Relaxed structures from a DFT study of the etch step (*Si)3SiCl + HF(g) → (*Si)2SiClF + *SiH (HF breaking the Si-Si back bond) on Si(111), with one Cl on each top Si atom

They can include metastable forms and reference structures, such as a clean host or a free molecule. Learned potentials proposed many of the starting structures, and made any amorphous part.

A slab (Cl9FH10Si54), relaxed in r2SCAN+rVV10 with the first 27 atoms held:
74
Lattice="11.531 0 0 -5.7655 9.9861 0 0 0 27.5" pbc="T T F"
H 1.921 1.11 6
H 5.765 1.11 6
H 9.609 1.11 6
H 0 4.439 6
H 3.843 4.439 6
H 7.687 4.439 6
H -1.922 7.767 6
H 1.921 7.767 6
H 5.765 7.767 6
Si 1.922 1.11 7.495
Si 5.765 1.11 7.495
Si 9.609 1.11 7.495
Si 0 4.438 7.495
Si 3.844 4.438 7.495
Si 7.687 4.438 7.495
Si -1.922 7.767 7.495
Si 1.922 7.767 7.495
Si 5.766 7.767 7.495
Si 0 0 8.28
Si 3.844 0 8.28
Si 7.687 0 8.28
Si -1.922 3.329 8.28
Si 1.922 3.329 8.28
Si 5.766 3.329 8.28
Si -3.844 6.657 8.28
Si 0 6.657 8.28
Si 3.844 6.657 8.28
Si 0 -0.001 10.628
Si 7.688 0 10.629
Si -1.922 3.328 10.628
Si 1.922 3.328 10.628
Si 5.766 3.328 10.628
Si -3.843 6.657 10.628
Si 0 6.658 10.628
Si 3.844 6.658 10.628
Si -1.921 9.985 10.628
Si 0.001 2.218 11.414
Si 3.845 2.218 11.413
Si 7.688 2.218 11.416
Si -1.921 5.547 11.415
Si 1.923 5.548 11.413
Si 5.766 5.547 11.415
Si -3.843 8.876 11.415
Si 0.001 8.876 11.416
Si 3.844 8.876 11.416
Si -0.001 2.217 13.768
Si 3.847 2.217 13.768
Si 7.688 2.218 13.772
Si -1.923 5.548 13.77
Si 1.923 5.55 13.768
Si 5.769 5.548 13.77
Si -3.843 8.874 13.77
Si 0.001 8.876 13.771
Si 3.844 8.876 13.771
Si 1.923 1.108 14.534
Si 5.768 1.108 14.544
Si 9.61 1.108 14.544
Si 0.002 4.437 14.533
Si 3.845 4.437 14.533
Si 7.689 4.436 14.544
Si -1.92 7.767 14.544
Si 1.923 7.767 14.544
Si 5.766 7.767 14.544
Cl 1.924 1.103 16.601
Cl 5.763 1.111 16.604
Cl 9.616 1.111 16.604
Cl -0.003 4.44 16.602
Cl 3.851 4.44 16.601
Cl 7.689 4.437 16.604
Cl -1.92 7.766 16.603
Cl 1.924 7.76 16.604
Cl 5.768 7.765 16.603
H 1.92 3.336 18.079
F 1.934 3.317 19.004

A slab (Cl9FH10Si54), relaxed in r2SCAN+rVV10 with the first 27 atoms held:
74
Lattice="11.531 0 0 -5.7655 9.9861 0 0 0 27.5" pbc="T T F"
H 1.921 1.11 6
H 5.765 1.11 6
H 9.609 1.11 6
H 0 4.439 6
H 3.843 4.439 6
H 7.687 4.439 6
H -1.922 7.767 6
H 1.921 7.767 6
H 5.765 7.767 6
Si 1.922 1.11 7.495
Si 5.765 1.11 7.495
Si 9.609 1.11 7.495
Si 0 4.438 7.495
Si 3.844 4.438 7.495
Si 7.687 4.438 7.495
Si -1.922 7.767 7.495
Si 1.922 7.767 7.495
Si 5.766 7.767 7.495
Si 0 0 8.28
Si 3.844 0 8.28
Si 7.687 0 8.28
Si -1.922 3.329 8.28
Si 1.922 3.329 8.28
Si 5.766 3.329 8.28
Si -3.844 6.657 8.28
Si 0 6.657 8.28
Si 3.844 6.657 8.28
Si 0 -0.001 10.628
Si 3.844 -0.001 10.628
Si 7.688 0 10.629
Si -1.922 3.329 10.628
Si 1.922 3.328 10.628
Si 5.766 3.329 10.628
Si -3.844 6.657 10.629
Si 0 6.658 10.628
Si 3.844 6.658 10.629
Si 0.001 2.219 11.413
Si 3.845 2.218 11.414
Si 7.688 2.218 11.416
Si -1.921 5.547 11.415
Si 1.923 5.547 11.414
Si 5.766 5.547 11.415
Si -3.843 8.876 11.415
Si 0.001 8.876 11.416
Si 3.844 8.876 11.416
Si -0.001 2.216 13.769
Si 3.847 2.217 13.768
Si 7.688 2.218 13.771
Si -1.923 5.549 13.77
Si 1.924 5.55 13.769
Si 5.768 5.548 13.771
Si -3.843 8.874 13.77
Si 0.001 8.876 13.771
Si 3.845 8.876 13.771
Si 1.924 1.108 14.535
Si 5.768 1.108 14.544
Si 9.61 1.108 14.544
Si 0.002 4.437 14.532
Si 3.846 4.437 14.534
Si 7.689 4.436 14.544
Si -1.919 7.767 14.544
Si 1.923 7.767 14.544
Si 5.766 7.767 14.544
Cl 1.923 1.106 16.601
Cl 5.764 1.11 16.603
Cl 9.616 1.111 16.604
Cl -0.01 4.443 16.601
Cl 3.849 4.437 16.602
Cl 7.688 4.437 16.603
Cl -1.92 7.767 16.603
Cl 1.924 7.762 16.604
Cl 5.768 7.766 16.604
H 1.867 3.37 18.08
F 1.919 3.338 19.003

A slab (Cl9FH10Si54), relaxed in r2SCAN+rVV10 with the first 27 atoms held:
74
Lattice="11.531 0 0 -5.7655 9.9861 0 0 0 27.5" pbc="T T F"
H 1.921 1.11 6
H 5.765 1.11 6
H 9.609 1.11 6
H 0 4.439 6
H 3.843 4.439 6
H 7.687 4.439 6
H -1.922 7.767 6
H 1.921 7.767 6
H 5.765 7.767 6
Si 1.922 1.11 7.495
Si 5.765 1.11 7.495
Si 9.609 1.11 7.495
Si 0 4.438 7.495
Si 3.844 4.438 7.495
Si 7.687 4.438 7.495
Si -1.922 7.767 7.495
Si 1.922 7.767 7.495
Si 5.766 7.767 7.495
Si 0 0 8.28
Si 3.844 0 8.28
Si 7.687 0 8.28
Si -1.922 3.329 8.28
Si 1.922 3.329 8.28
Si 5.766 3.329 8.28
Si -3.844 6.657 8.28
Si 0 6.657 8.28
Si 3.844 6.657 8.28
Si 0 -0.001 10.629
Si 3.844 -0.001 10.629
Si 7.688 0 10.629
Si -1.922 3.329 10.628
Si 1.922 3.328 10.628
Si 5.767 3.329 10.628
Si -3.844 6.658 10.628
Si 0 6.658 10.628
Si 3.844 6.658 10.629
Si 0 2.219 11.414
Si 3.845 2.219 11.413
Si 7.688 2.219 11.416
Si -1.922 5.548 11.414
Si 1.923 5.547 11.414
Si 5.767 5.548 11.415
Si -3.843 8.877 11.416
Si 0.001 8.876 11.416
Si 3.844 8.877 11.416
Si 0 2.216 13.769
Si 3.846 2.216 13.768
Si 7.688 2.219 13.771
Si -1.923 5.549 13.769
Si 5.768 5.549 13.77
Si 1.923 5.551 13.769
Si -3.843 8.875 13.771
Si 0.001 8.877 13.772
Si 3.844 8.877 13.772
Si 1.924 1.108 14.538
Si 5.768 1.109 14.544
Si 9.61 1.109 14.544
Si 0.001 4.437 14.53
Si 3.845 4.437 14.532
Si 7.688 4.437 14.543
Si -1.92 7.767 14.544
Si 1.923 7.768 14.544
Si 5.766 7.767 14.544
Cl 1.924 1.119 16.601
Cl 5.764 1.111 16.604
Cl 9.616 1.112 16.604
Cl -0.014 4.446 16.601
Cl 3.854 4.442 16.601
Cl 7.689 4.438 16.603
Cl -1.921 7.768 16.603
Cl 1.924 7.76 16.605
Cl 5.769 7.767 16.603
H 1.876 3.537 18.107
F 1.915 3.323 19.007

A slab (Cl9FH10Si54), relaxed in r2SCAN+rVV10 with the first 27 atoms held:
74
Lattice="11.531 0 0 -5.7655 9.9861 0 0 0 27.5" pbc="T T F"
H 1.921 1.11 6
H 5.765 1.11 6
H 9.609 1.11 6
H 0 4.439 6
H 3.843 4.439 6
H 7.687 4.439 6
H -1.922 7.767 6
H 1.921 7.767 6
H 5.765 7.767 6
Si 1.922 1.11 7.495
Si 5.765 1.11 7.495
Si 9.609 1.11 7.495
Si 0 4.438 7.495
Si 3.844 4.438 7.495
Si 7.687 4.438 7.495
Si -1.922 7.767 7.495
Si 1.922 7.767 7.495
Si 5.766 7.767 7.495
Si 0 0 8.28
Si 3.844 0 8.28
Si 7.687 0 8.28
Si -1.922 3.329 8.28
Si 1.922 3.329 8.28
Si 5.766 3.329 8.28
Si -3.844 6.657 8.28
Si 0 6.657 8.28
Si 3.844 6.657 8.28
Si 3.852 0.041 10.65
Si 11.515 -0.001 10.63
Si 5.758 3.336 10.632
Si 9.601 3.315 10.63
Si 0.038 6.643 10.65
Si 3.844 6.646 10.632
Si -3.775 6.698 10.568
Si 1.909 9.978 10.626
Si 1.913 3.323 10.65
Si 5.851 5.598 11.265
Si -0.012 2.211 11.443
Si 7.671 2.209 11.412
Si -1.91 5.543 11.378
Si -3.84 8.89 11.378
Si -0.01 8.87 11.425
Si 3.827 8.865 11.412
Si 3.83 2.259 11.512
Si 1.948 5.515 11.511
H 4.523 4.821 13.54
Si 5.824 5.577 13.564
Si -2.011 5.525 13.713
Si -3.908 8.807 13.713
Si -0.053 2.187 13.81
Si 7.626 2.175 13.766
Si -0.051 8.845 13.783
Si 3.776 8.842 13.766
Si 3.76 2.181 13.915
Si 1.851 5.491 13.914
Si 9.545 1.07 14.55
Si 7.614 4.396 14.496
Si -1.983 7.729 14.519
Si 5.693 7.718 14.497
Si 1.83 0.984 14.562
Si 5.712 1.07 14.584
Si -0.15 4.419 14.561
Si 1.863 7.736 14.584
Si 3.408 4.184 15.145
F 4.682 4.917 15.805
Cl 7.562 4.433 16.55
Cl 1.71 0.627 16.589
Cl 5.742 1.082 16.647
Cl 9.527 1.058 16.611
Cl -0.524 4.492 16.587
Cl -1.969 7.737 16.578
Cl 5.698 7.658 16.55
Cl 1.889 7.755 16.647
Cl 2.538 3.684 16.932

A slab (Cl9FH10Si54), relaxed in r2SCAN+rVV10 with the first 27 atoms held:
74
Lattice="11.531 0 0 -5.7655 9.9861 0 0 0 27.5" pbc="T T F"
H 1.922 1.11 6
H 5.765 1.11 6
H 9.609 1.11 6
H 0 4.438 6
H 3.843 4.438 6
H 7.687 4.438 6
H -1.922 7.767 6
H 1.922 7.767 6
H 5.765 7.767 6
Si 1.922 1.11 7.495
Si 5.766 1.11 7.495
Si 9.609 1.11 7.495
Si 0 4.438 7.495
Si 3.844 4.438 7.495
Si 7.687 4.438 7.495
Si -1.922 7.767 7.495
Si 1.922 7.767 7.495
Si 5.766 7.767 7.495
Si 0 0 8.28
Si 3.844 0 8.28
Si 7.687 0 8.28
Si -1.922 3.329 8.28
Si 1.922 3.329 8.28
Si 5.766 3.329 8.28
Si -3.844 6.658 8.28
Si 0 6.658 8.28
Si 3.844 6.658 8.28
Si -0.007 0.014 10.63
Si 7.695 0.014 10.63
Si -1.922 3.344 10.626
Si 1.932 3.334 10.632
Si 5.755 3.332 10.632
Si 0.031 6.632 10.65
Si 7.655 6.63 10.65
Si -1.923 9.906 10.568
Si 3.844 6.668 10.65
Si 3.843 2.12 11.265
Si 0.001 2.239 11.412
Si 7.688 2.239 11.412
Si -1.921 5.559 11.425
Si -3.854 8.867 11.378
Si 0.01 8.869 11.378
Si 3.844 8.891 11.443
Si 1.963 5.542 11.511
Si 5.724 5.54 11.512
H 3.85 3.659 13.54
Si 3.847 2.155 13.564
Si -3.816 8.967 13.713
Si -0.025 8.965 13.713
Si -0.005 2.295 13.766
Si 7.695 2.294 13.766
Si -1.921 5.607 13.783
Si 3.845 8.939 13.809
Si 1.935 5.638 13.914
Si 5.756 5.64 13.915
Si 1.928 1.197 14.496
Si 5.764 1.194 14.496
Si 9.611 1.185 14.549
Si -1.92 7.839 14.519
Si -0.003 4.505 14.584
Si 7.694 4.504 14.584
Si 1.863 7.907 14.561
Si 5.828 7.909 14.562
Si 3.846 4.943 15.145
F 3.848 3.472 15.804
Cl 5.707 1.221 16.55
Cl 1.983 1.223 16.55
Cl 9.612 1.207 16.61
Cl -0.007 4.473 16.647
Cl 7.699 4.472 16.646
Cl -1.92 7.823 16.577
Cl 1.613 8.194 16.587
Cl 6.076 8.192 16.588
Cl 3.844 5.945 16.932
